Relaxed structures: I4/m Nb5Te4(100) on I4/mcm Ta2Ni(211)

3 cells of Nb5Te4(100) on 3 of Ta2Ni(211), with [010] along [1-31]; the film is strained by +4.2% and −3.3% in the plane and +0.7% along its normal. The learned potential PET-MAD placed the film on the substrate, for up to three pairs of terminations. DFT then relaxed up to 6 Å on each side of the interface, with the rest of the substrate held and the rest of the film rigid, and the same atoms of each slab alone.

The interface (45 Nb, 30 Ni, 60 Ta and 36 Te atoms), relaxed in r2SCAN+rVV10:
171
Lattice="-6.458 7.6941 0 -8.4968 -7.6941 0 0 0 43.2" pbc="T T F"
Ni -8.118 -4.668 7.332
Ni -9.591 3.027 7.332
Ni -4.606 3.027 7.332
Ni -9.306 -6.504 8.292
Ni -10.779 1.19 8.292
Ni -5.794 1.19 8.292
Ta -11.874 -3.014 8.7
Ta -6.889 -3.014 8.7
Ta -8.362 4.68 8.7
Ta -6.819 -6.014 8.966
Ta -9.562 -0.991 8.972
Ta -4.577 -0.991 8.972
Ta -8.292 1.68 8.966
Ta -3.307 1.68 8.966
Ta -6.05 6.703 8.972
Ta -9.471 -4.102 9.334
Ta -10.944 3.592 9.334
Ta -5.959 3.592 9.334
Ni -12.063 -0.57 9.36
Ni -7.078 -0.57 9.36
Ni -2.093 -0.57 9.36
Ni -8.201 -2.304 10.679
Ni -3.216 -2.304 10.679
Ni -4.689 5.39 10.679
Ta -9.278 -6.501 10.886
Ta -10.751 1.193 10.886
Ta -5.766 1.193 10.886
Ta -6.871 -4.534 11.239
Ta -8.344 3.16 11.239
Ta -3.359 3.16 11.239
Ta -10.713 -1.86 11.325
Ta -5.728 -1.86 11.325
Ta -7.201 5.834 11.325
Ta -13.303 0.107 11.635
Ta -8.319 0.107 11.635
Ta -3.334 0.107 11.635
Ni -9.371 -4.061 11.879
Ni -10.844 3.633 11.879
Ni -5.859 3.633 11.879
Ni -12.028 1.881 13.052
Ni -7.043 1.881 13.052
Ni -2.058 1.881 13.052
Ta -8.105 -2.283 13.27
Ta -3.12 -2.283 13.27
Ta -4.593 5.411 13.27
Ta -10.669 -0.274 13.582
Ta -5.71 -0.296 13.595
Ta -0.748 -0.308 13.597
Ta -8.08 -5.372 13.713
Ta -4.554 2.326 13.743
Ta -9.531 2.336 13.751
Ta -10.669 -3.381 14.033
Ta -5.672 -3.395 14.024
Ta -7.148 4.296 14.032
Ni -13.195 0.151 14.242
Ni -3.234 0.149 14.277
Ni -8.195 0.157 14.278
Ni -9.369 -1.603 15.441
Ni -4.397 -1.612 15.437
Ni -5.885 6.084 15.421
Ta -11.877 1.953 15.684
Ta -1.978 1.958 15.672
Ta -6.924 1.954 15.752
Ta -8.057 -3.793 15.984
Ta -11.869 -1.113 15.979
Ta -4.565 3.883 15.99
Ta -6.875 -1.139 16.09
Ta -1.932 -1.132 16.11
Ta -9.512 3.886 16.066
Ta -8.031 -6.843 16.387
Ta -9.446 0.819 16.485
Ta -4.496 0.818 16.511
Ni -10.577 -3.313 16.626
Ni -5.595 -3.33 16.611
Ni -7.043 4.331 16.657
Ni -6.733 -5.081 17.873
Ni -3.294 2.624 17.922
Ta -5.768 6.205 17.899
Ta -4.328 -1.617 18.005
Ta -9.156 -1.568 18.052
Ni -8.156 2.682 18.076
Ta -9.285 -4.56 18.336
Ta -11.834 0.223 18.304
Ta -6.818 0.257 18.322
Ta -1.728 0.411 18.314
Ta -10.851 3.151 18.482
Te -11.777 -2.68 18.778
Ta -6.846 -2.726 18.796
Ta -5.851 3.433 18.811
Ta -8.233 5.212 18.759
Ta -7.803 -6.657 19.308
Te -9.278 0.895 19.48
Te -4.333 0.925 19.509
Nb -9.152 3.532 20.631
Nb -11.856 1.415 20.717
Nb -6.129 6.318 20.705
Nb -6.885 1.73 20.843
Nb -10.288 -1.296 20.864
Nb -4.395 4.235 21.254
Te -5.443 -3.51 21.38
Te -2.391 -1.422 21.522
Te -8.063 -6.335 21.997
Nb -7.022 4.067 22.321
Nb -12.433 -0.771 22.399
Nb -9.64 1.49 22.393
Te -7.757 -0.68 22.684
Te -10.632 -3.152 22.927
Te -4.97 2.018 22.941
Nb -9.732 4.129 23.437
Nb -12.159 2.01 23.503
Nb -6.69 6.702 23.501
Nb -4.781 4.683 24.138
Nb -10.231 -0.579 24.227
Nb -7.535 1.832 24.199
Te -7.51 -3.926 24.625
Te -4.682 -1.416 24.597
Te -1.848 1.125 24.61
Te -12.939 -0.371 25.204
Te -7.412 4.564 25.198
Te -10.099 2.055 25.343
Nb -10.13 -3.87 25.604
Nb -7.298 -1.306 25.604
Nb -4.466 1.259 25.604
Nb -8.143 -6.161 26.366
Nb -5.311 -3.597 26.366
Nb -2.478 -1.032 26.366
Te -9.838 -1.294 26.883
Te -7.005 1.27 26.883
Te -4.173 3.835 26.883
Nb -7.925 -3.487 27.522
Nb -5.093 -0.922 27.522
Nb -2.261 1.643 27.522
Te -12.469 2.026 28.163
Te -9.637 4.59 28.163
Te -6.805 7.155 28.163
Nb -10.538 -3.371 28.679
Nb -7.706 -0.806 28.679
Nb -4.873 1.759 28.679
Nb -8.553 -5.657 29.443
Nb -5.72 -3.093 29.443
Nb -2.888 -0.528 29.443
Te -12.169 -1.404 29.803
Te -9.337 1.161 29.803
Te -6.505 3.726 29.803
Te -8.332 -3.008 30.459
Te -5.499 -0.443 30.459
Te -2.667 2.122 30.459
Nb -11.974 1.269 30.819
Nb -9.142 3.834 30.819
Nb -6.31 6.399 30.819
Nb -9.949 -1.014 31.573
Nb -7.117 1.551 31.573
Nb -4.285 4.115 31.573
Te -8.056 -6.434 32.185
Te -5.223 -3.869 32.185
Te -2.391 -1.304 32.185
Nb -12.576 -0.932 32.638
Nb -9.743 1.633 32.638
Nb -6.911 4.198 32.638
Te -10.685 -3.041 33.494
Te -7.853 -0.476 33.494
Te -5.021 2.088 33.494
Nb -12.236 1.564 33.922
Nb -9.404 4.128 33.922
Nb -6.571 6.693 33.922
Nb -10.567 -0.309 34.509
Nb -7.734 2.256 34.509
Nb -4.902 4.82 34.509
Te -13.095 -0.351 35.957
Te -10.263 2.214 35.957
Te -7.431 4.779 35.957

The strained slab of I4/m Nb5Te4(100) alone (45 Nb and 36 Te atoms), relaxed in r2SCAN+rVV10:
81
Lattice="-6.458 7.6941 0 -8.4968 -7.6941 0 0 0 30.24" pbc="T T F"
Te -6.182 3.064 6.576
Te -11.961 -1.992 7.106
Te -9.083 0.628 7.109
Nb -8.531 3.292 8.218
Nb -6.161 5.425 8.217
Nb -11.687 0.61 8.385
Nb -6.843 1.372 8.794
Nb -4.434 3.542 8.8
Nb -10.013 -1.252 9.121
Te -7.933 -7.155 9.239
Te -4.872 -4.386 9.256
Te -2.26 -1.795 9.348
Nb -12.622 -1.657 10.044
Nb -9.345 1.313 10.043
Nb -6.753 3.698 10.224
Te -10.543 -3.692 10.549
Te -7.558 -0.988 10.548
Te -4.758 1.45 10.653
Nb -12.057 1.025 10.972
Nb -9.283 3.899 11.313
Nb -6.663 6.262 11.31
Nb -10.17 -1.077 11.845
Nb -7.282 1.511 12.008
Nb -4.543 3.981 12.009
Te -7.287 -4.549 12.295
Te -4.523 -1.91 12.349
Te -1.671 0.652 12.347
Te -12.815 -1.01 12.909
Te -9.959 1.594 12.899
Te -7.13 4.127 13.136
Nb -9.953 -4.393 13.336
Nb -7.12 -1.829 13.336
Nb -4.288 0.736 13.336
Nb -7.965 -6.684 14.098
Nb -5.133 -4.12 14.098
Nb -2.301 -1.555 14.098
Te -9.66 -1.817 14.615
Te -6.827 0.748 14.615
Te -3.995 3.312 14.615
Nb -7.747 -4.01 15.254
Nb -4.915 -1.445 15.254
Nb -2.083 1.12 15.254
Te -12.291 1.503 15.895
Te -9.459 4.068 15.895
Te -6.627 6.632 15.895
Nb -10.36 -3.893 16.411
Nb -7.528 -1.329 16.411
Nb -4.696 1.236 16.411
Nb -8.375 -6.18 17.175
Nb -5.542 -3.615 17.175
Nb -2.71 -1.051 17.175
Te -11.992 -1.927 17.535
Te -9.159 0.638 17.535
Te -6.327 3.203 17.535
Te -8.154 -3.531 18.191
Te -5.322 -0.966 18.191
Te -2.489 1.599 18.191
Nb -11.796 0.746 18.551
Nb -8.964 3.311 18.551
Nb -6.132 5.876 18.551
Nb -9.772 -1.537 19.305
Nb -6.939 1.028 19.305
Nb -4.107 3.593 19.305
Te -7.878 -6.956 19.917
Te -5.045 -4.392 19.917
Te -2.213 -1.827 19.917
Nb -12.398 -1.455 20.37
Nb -9.566 1.11 20.37
Nb -6.733 3.675 20.37
Te -10.507 -3.564 21.226
Te -7.675 -0.999 21.226
Te -4.843 1.565 21.226
Nb -12.058 1.041 21.654
Nb -9.226 3.606 21.654
Nb -6.393 6.17 21.654
Nb -10.389 -0.832 22.241
Nb -7.556 1.733 22.241
Nb -4.724 4.298 22.241
Te -12.917 -0.873 23.69
Te -10.085 1.691 23.69
Te -7.253 4.256 23.69

The interface (45 Nb, 30 Ni, 60 Ta and 36 Te atoms), relaxed in r2SCAN+rVV10:
171
Lattice="-6.458 7.6941 0 -8.4968 -7.6941 0 0 0 40.96" pbc="T T F"
Ta -11.858 -3.041 6.548
Ta -6.873 -3.041 6.548
Ta -8.346 4.653 6.548
Ta -9.596 -0.969 6.835
Ta -4.611 -0.969 6.835
Ta -6.084 6.725 6.835
Ta -6.784 -6.021 6.892
Ta -8.257 1.674 6.892
Ta -3.272 1.674 6.892
Ta -9.436 -4.084 7.166
Ni -12.076 -0.576 7.219
Ni -7.091 -0.577 7.219
Ni -2.106 -0.577 7.219
Ta -10.909 3.61 7.166
Ta -5.924 3.61 7.166
Ni -8.201 -2.308 8.534
Ni -3.216 -2.308 8.534
Ni -4.689 5.386 8.534
Ta -9.269 -6.476 8.613
Ta -10.742 1.218 8.613
Ta -5.757 1.218 8.613
Ta -6.863 -4.527 9.067
Ta -10.702 -1.863 9.147
Ta -5.717 -1.863 9.147
Ta -8.336 3.167 9.067
Ta -3.351 3.167 9.067
Ta -7.19 5.831 9.147
Ta -13.313 0.114 9.469
Ta -8.328 0.114 9.469
Ta -3.343 0.114 9.469
Ni -9.364 -4.064 9.695
Ni -10.837 3.63 9.695
Ni -5.852 3.63 9.695
Ni -12.011 1.874 10.867
Ni -7.026 1.874 10.867
Ni -2.041 1.874 10.867
Ta -8.093 -2.27 11.118
Ta -3.108 -2.27 11.118
Ta -4.581 5.424 11.118
Ta -10.706 -0.31 11.412
Ta -5.721 -0.31 11.412
Ta -0.737 -0.31 11.412
Ta -8.063 -5.363 11.522
Ta -9.536 2.331 11.522
Ta -4.551 2.331 11.522
Ta -10.664 -3.39 11.848
Ta -5.679 -3.39 11.848
Ta -7.152 4.304 11.848
Ni -13.199 0.14 12.066
Ni -8.214 0.14 12.066
Ni -3.229 0.14 12.066
Ni -9.402 -1.59 13.28
Ni -4.404 -1.597 13.258
Ni -5.872 6.098 13.263
Ta -11.901 1.935 13.514
Ta -1.921 1.918 13.475
Ta -6.92 1.955 13.502
Ta -8.053 -3.803 13.783
Ta -9.501 3.896 13.847
Ta -4.535 3.904 13.829
Ta -11.878 -1.127 13.945
Ta -6.912 -1.117 13.893
Ta -1.909 -1.148 13.93
Ta -7.979 -6.852 14.245
Ta -4.492 0.825 14.237
Ta -9.487 0.862 14.298
Ni -5.526 -3.356 14.425
Ni -10.548 -3.351 14.469
Ni -7.013 4.363 14.479
Ni -3.202 2.57 15.627
Ni -8.207 2.631 15.692
Ni -6.653 -5.061 15.778
Ta -4.251 -1.552 15.845
Ta -9.448 -1.441 15.883
Ta -5.76 6.212 15.852
Ta -9.135 -4.748 16.155
Ta -6.921 0.427 16.214
Ta -6.898 -2.521 16.307
Ta -1.874 0.347 16.253
Ta -11.835 0.422 16.257
Ta -5.667 3.166 16.331
Ta -10.71 3.171 16.362
Ta -8.278 5.111 16.545
Ta -11.885 -2.66 16.572
Ni -4.51 0.782 16.827
Ni -7.807 -6.806 16.915
Ni -9.429 0.925 17.044
Ni -5.672 -0.977 18.043
Ni -6.987 6.774 17.979
Ni -10.686 -0.967 18.109
Te -3.277 2.402 18.08
Te -7.845 2.587 18.186
Te -8.87 -2.984 18.255
Nb -6.062 -3.519 18.697
Nb -3.246 -0.665 18.734
Nb -7.93 -0.399 18.851
Nb -9.177 -5.945 19.008
Nb -5.584 1.294 19.389
Nb -10.839 -3.704 20.037
Te -3.611 -3.241 19.994
Te -6.524 -5.889 20.119
Te -0.857 -0.766 20.405
Nb -5.613 -1.121 20.751
Nb -2.974 1.271 20.833
Nb -8.187 -3.484 20.886
Te -10.256 -1.378 21.388
Te -7.635 1.078 21.367
Te -4.787 3.562 21.364
Nb -8.757 -6.108 21.954
Nb -5.689 -3.65 21.983
Nb -3.138 -1.299 22.04
Nb -10.656 -4.033 22.678
Nb -5.153 0.985 22.704
Nb -7.753 -1.335 22.759
Te -13.537 -0.579 23.091
Te -10.689 1.951 23.095
Te -7.857 4.489 23.108
Te -8.003 -4.056 23.731
Te -2.439 0.985 23.704
Te -5.232 -1.571 23.854
Nb -10.907 -0.711 24.099
Nb -8.074 1.853 24.099
Nb -5.242 4.418 24.099
Nb -12.894 1.58 24.861
Nb -10.062 4.144 24.861
Nb -7.229 6.709 24.861
Te -11.2 -3.288 25.378
Te -8.367 -0.723 25.378
Te -5.535 1.842 25.378
Nb -13.112 -1.095 26.017
Nb -10.28 1.47 26.017
Nb -7.447 4.035 26.017
Te -8.568 -6.607 26.658
Te -5.736 -4.043 26.658
Te -2.903 -1.478 26.658
Nb -10.499 -1.211 27.174
Nb -7.667 1.353 27.174
Nb -4.835 3.918 27.174
Nb -12.484 1.076 27.938
Nb -9.652 3.64 27.938
Nb -6.82 6.205 27.938
Te -8.868 -3.178 28.298
Te -6.035 -0.613 28.298
Te -3.203 1.952 28.298
Te -12.705 -1.574 28.954
Te -9.873 0.991 28.954
Te -7.041 3.555 28.954
Nb -9.063 -5.851 29.314
Nb -6.23 -3.286 29.314
Nb -3.398 -0.721 29.314
Nb -11.088 -3.568 30.068
Nb -8.255 -1.003 30.068
Nb -5.423 1.562 30.068
Te -6.524 -5.842 30.68
Te -3.691 -3.278 30.68
Te -0.859 -0.713 30.68
Nb -8.461 -3.65 31.133
Nb -5.629 -1.085 31.133
Nb -2.797 1.479 31.133
Te -10.352 -1.541 31.989
Te -7.52 1.024 31.989
Te -4.687 3.589 31.989
Nb -8.801 -6.145 32.417
Nb -5.969 -3.581 32.417
Nb -3.137 -1.016 32.417
Nb -10.47 -4.273 33.004
Nb -7.638 -1.708 33.004
Nb -4.806 0.857 33.004
Te -7.942 -4.231 34.453
Te -5.11 -1.666 34.453
Te -2.278 0.898 34.453

The interface (45 Nb, 30 Ni, 60 Ta and 36 Te atoms), relaxed in r2SCAN+rVV10:
171
Lattice="-6.458 7.6941 0 -8.4968 -7.6941 0 0 0 43.2" pbc="T T F"
Ni -9.305 -6.452 7.543
Ni -10.778 1.242 7.543
Ni -5.793 1.242 7.543
Ta -11.848 -3.037 7.916
Ta -6.863 -3.037 7.916
Ta -8.336 4.657 7.916
Ta -6.864 -6.017 8.247
Ta -9.571 -1.012 8.19
Ta -4.586 -1.012 8.19
Ta -8.337 1.677 8.247
Ta -3.352 1.677 8.247
Ta -6.059 6.683 8.19
Ta -9.423 -4.094 8.569
Ni -12.078 -0.574 8.575
Ni -7.093 -0.574 8.575
Ni -2.108 -0.574 8.575
Ta -10.896 3.6 8.569
Ta -5.911 3.6 8.569
Ni -8.187 -2.302 9.907
Ni -3.202 -2.302 9.907
Ni -4.675 5.393 9.907
Ta -9.292 -6.501 10.084
Ta -10.765 1.193 10.084
Ta -5.78 1.193 10.084
Ta -6.866 -4.53 10.459
Ta -10.706 -1.859 10.531
Ta -5.721 -1.859 10.531
Ta -8.339 3.164 10.459
Ta -3.354 3.164 10.459
Ta -7.194 5.835 10.531
Ta -13.312 0.111 10.854
Ta -8.327 0.111 10.854
Ta -3.342 0.111 10.854
Ni -9.367 -4.066 11.092
Ni -10.841 3.628 11.092
Ni -5.856 3.628 11.092
Ni -12.019 1.878 12.278
Ni -7.034 1.878 12.278
Ni -2.05 1.878 12.278
Ta -8.105 -2.283 12.484
Ta -3.12 -2.283 12.484
Ta -4.593 5.411 12.484
Ta -10.706 -0.31 12.81
Ta -5.721 -0.31 12.81
Ta -0.737 -0.31 12.81
Ta -8.063 -5.363 12.92
Ta -9.536 2.331 12.92
Ta -4.551 2.331 12.92
Ta -7.149 4.306 13.229
Ta -10.666 -3.392 13.257
Ta -5.682 -3.394 13.266
Ni -8.22 0.145 13.469
Ni -13.207 0.159 13.482
Ni -3.224 0.152 13.489
Ni -5.87 6.095 14.623
Ni -9.395 -1.599 14.66
Ni -4.408 -1.609 14.655
Ta -11.902 1.926 14.899
Ta -6.926 1.913 14.894
Ta -1.927 1.956 14.906
Ta -8.062 -3.785 15.24
Ta -9.511 3.881 15.169
Ta -4.496 3.886 15.246
Ta -11.874 -1.138 15.301
Ta -6.908 -1.111 15.315
Ta -1.899 -1.126 15.309
Ta -7.982 -6.793 15.741
Ta -9.479 0.835 15.678
Ta -4.489 0.837 15.686
Ni -6.976 4.283 15.795
Ni -5.585 -3.373 15.883
Ni -10.551 -3.323 15.901
Ta -4.362 -1.538 17.146
Ni -3.225 2.613 17.071
Ta -5.77 6.148 17.122
Ni -6.732 -5.094 17.235
Ni -8.082 2.535 17.171
Ta -9.419 -1.423 17.266
Ta -10.583 2.924 17.532
Ta -11.943 0.334 17.559
Ta -6.867 0.381 17.613
Ta -1.688 0.491 17.559
Ta -8.271 4.967 17.718
Ta -9.249 -4.423 17.826
Ta -7.054 -2.595 17.82
Ta -5.69 3.239 17.861
Ta -11.903 -2.581 18.037
Ni -4.44 0.874 18.262
Ni -9.376 0.884 18.455
Ni -7.865 -6.778 18.587
Te -2.841 -0.962 19.552
Te -3.189 2.749 19.585
Te -5.298 -3.47 19.691
Nb -6.348 6.215 19.79
Nb -11.642 1.401 19.991
Nb -7.661 -4.896 20.154
Nb -8.846 3.805 20.228
Nb -1.267 1.001 20.781
Te -12.024 -1.4 20.875
Te -9.075 1.068 21.178
Te -6.24 3.725 21.293
Nb -4.086 -2.057 21.628
Nb -13.808 0.698 21.982
Nb -7.848 6.075 22.142
Nb -11.222 3.023 22.217
Te -9.255 -4.637 22.641
Te -3.481 0.391 22.812
Te -6.508 -2.348 22.866
Nb -11.283 0.424 23.119
Nb -8.553 3.347 23.112
Nb -5.318 5.855 23.118
Nb -0.887 0.544 24.026
Nb -6.874 -4.915 24.094
Nb -3.856 -2.312 24.151
Te -9.569 -1.383 24.424
Te -6.77 1.229 24.388
Te -3.895 3.762 24.416
Te -7.604 5.401 24.937
Te -10.589 2.676 24.991
Te -13.327 0.173 25.054
Nb -9.771 -4.053 25.455
Nb -6.939 -1.488 25.455
Nb -4.107 1.077 25.455
Nb -11.759 -1.762 26.218
Nb -8.926 0.803 26.218
Nb -6.094 3.368 26.218
Te -7.232 -4.064 26.734
Te -4.4 -1.499 26.734
Te -1.567 1.065 26.734
Nb -9.144 -1.872 27.373
Nb -6.312 0.693 27.373
Nb -3.48 3.258 27.373
Te -11.058 0.31 28.014
Te -8.226 2.875 28.014
Te -5.394 5.44 28.014
Nb -9.364 -4.553 28.53
Nb -6.531 -1.988 28.53
Nb -3.699 0.577 28.53
Nb -11.349 -2.266 29.294
Nb -8.517 0.299 29.294
Nb -5.684 2.864 29.294
Te -7.732 -6.519 29.654
Te -4.9 -3.954 29.654
Te -2.068 -1.39 29.654
Te -8.738 -2.351 30.31
Te -5.906 0.214 30.31
Te -3.073 2.779 30.31
Nb -11.553 1.067 30.67
Nb -8.721 3.631 30.67
Nb -5.888 6.196 30.67
Nb -7.12 -4.344 31.424
Nb -4.288 -1.78 31.424
Nb -1.455 0.785 31.424
Te -11.846 -1.49 32.036
Te -9.014 1.075 32.036
Te -6.181 3.64 32.036
Nb -13.784 0.703 32.489
Nb -10.952 3.268 32.489
Nb -8.119 5.832 32.489
Te -9.217 -4.882 33.345
Te -6.384 -2.317 33.345
Te -3.552 0.247 33.345
Nb -11.292 0.772 33.773
Nb -8.459 3.337 33.773
Nb -5.627 5.902 33.773
Nb -6.503 -5.05 34.36
Nb -3.671 -2.485 34.36
Nb -0.838 0.08 34.36
Te -13.265 0.121 35.809
Te -10.432 2.686 35.809
Te -7.6 5.251 35.809
